Relaxed structures: Cu(111) on Mo-ended MoC(0001) (tungsten carbide structure)

The metal film is strained to fit the substrate, and the learned potential PET-MAD placed it. DFT then relaxed the substrate's upper half and the film's two nearest planes, with the rest of the film rigid.

The substrate's slab alone (21 C and 21 Mo atoms), relaxed in r2SCAN+rVV10:
42
Lattice="-7.2649 2.5166 0 -5.8119 -5.0333 0 0 0 26.1538" pbc="T T F"
C -7.264 -4.193 5.5
C -11.623 -1.677 5.5
C -8.717 -1.677 5.5
C -5.811 -1.677 5.5
C -2.905 -1.677 5.5
C -7.264 0.84 5.5
C -4.358 0.84 5.5
Mo -5.812 -5.032 6.581
Mo -10.171 -2.516 6.581
Mo -7.265 -2.516 6.581
Mo -4.359 -2.516 6.581
Mo -8.718 0.001 6.581
Mo -5.812 0.001 6.581
Mo -2.906 0.001 6.581
C -7.265 -4.194 8.069
C -11.624 -1.678 8.069
C -8.718 -1.678 8.069
C -5.812 -1.678 8.069
C -2.906 -1.678 8.069
C -7.265 0.839 8.069
C -4.359 0.839 8.069
Mo -10.171 -2.516 9.434
Mo -7.265 -2.516 9.434
Mo -4.359 -2.516 9.434
Mo -8.718 0 9.434
Mo -5.812 0 9.434
Mo -2.906 0 9.434
Mo 0 0 9.434
C -7.266 -4.194 10.896
C -11.624 -1.677 10.896
C -8.719 -1.678 10.896
C -5.812 -1.677 10.896
C -2.907 -1.677 10.896
C -7.266 0.839 10.896
C -4.359 0.839 10.896
Mo -10.171 -2.516 12.217
Mo -7.265 -2.516 12.217
Mo -4.359 -2.516 12.217
Mo -8.718 0.001 12.217
Mo -5.812 0.001 12.217
Mo -2.906 0.001 12.217
Mo 0 0.001 12.217

The strained film alone (36 Cu atoms), relaxed in r2SCAN+rVV10:
36
Lattice="-7.2649 2.5166 0 -5.8119 -5.0333 0 0 0 26.1538" pbc="T T F"
Cu -5.807 -3.861 14.571
Cu -8.229 -3.022 14.571
Cu -10.651 -2.183 14.571
Cu -3.87 -2.183 14.571
Cu -6.292 -1.344 14.571
Cu -8.713 -0.505 14.571
Cu -1.933 -0.505 14.571
Cu -4.354 0.334 14.571
Cu -6.776 1.172 14.571
Cu -7.261 -4.14 16.584
Cu -9.682 -3.301 16.584
Cu -12.104 -2.462 16.584
Cu -5.323 -2.462 16.584
Cu -7.745 -1.624 16.584
Cu -10.167 -0.785 16.584
Cu -3.386 -0.785 16.584
Cu -5.808 0.054 16.584
Cu -8.229 0.893 16.584
Cu -4.356 -3.581 18.612
Cu -6.778 -2.742 18.612
Cu -9.199 -1.903 18.612
Cu -2.419 -1.903 18.612
Cu -4.84 -1.064 18.612
Cu -7.262 -0.225 18.612
Cu -0.481 -0.225 18.612
Cu -2.903 0.614 18.612
Cu -5.325 1.453 18.612
Cu -5.809 -3.86 20.668
Cu -8.231 -3.021 20.668
Cu -10.652 -2.182 20.668
Cu -3.872 -2.182 20.668
Cu -6.293 -1.344 20.668
Cu -8.715 -0.505 20.668
Cu -1.934 -0.505 20.668
Cu -4.356 0.334 20.668
Cu -6.778 1.173 20.668
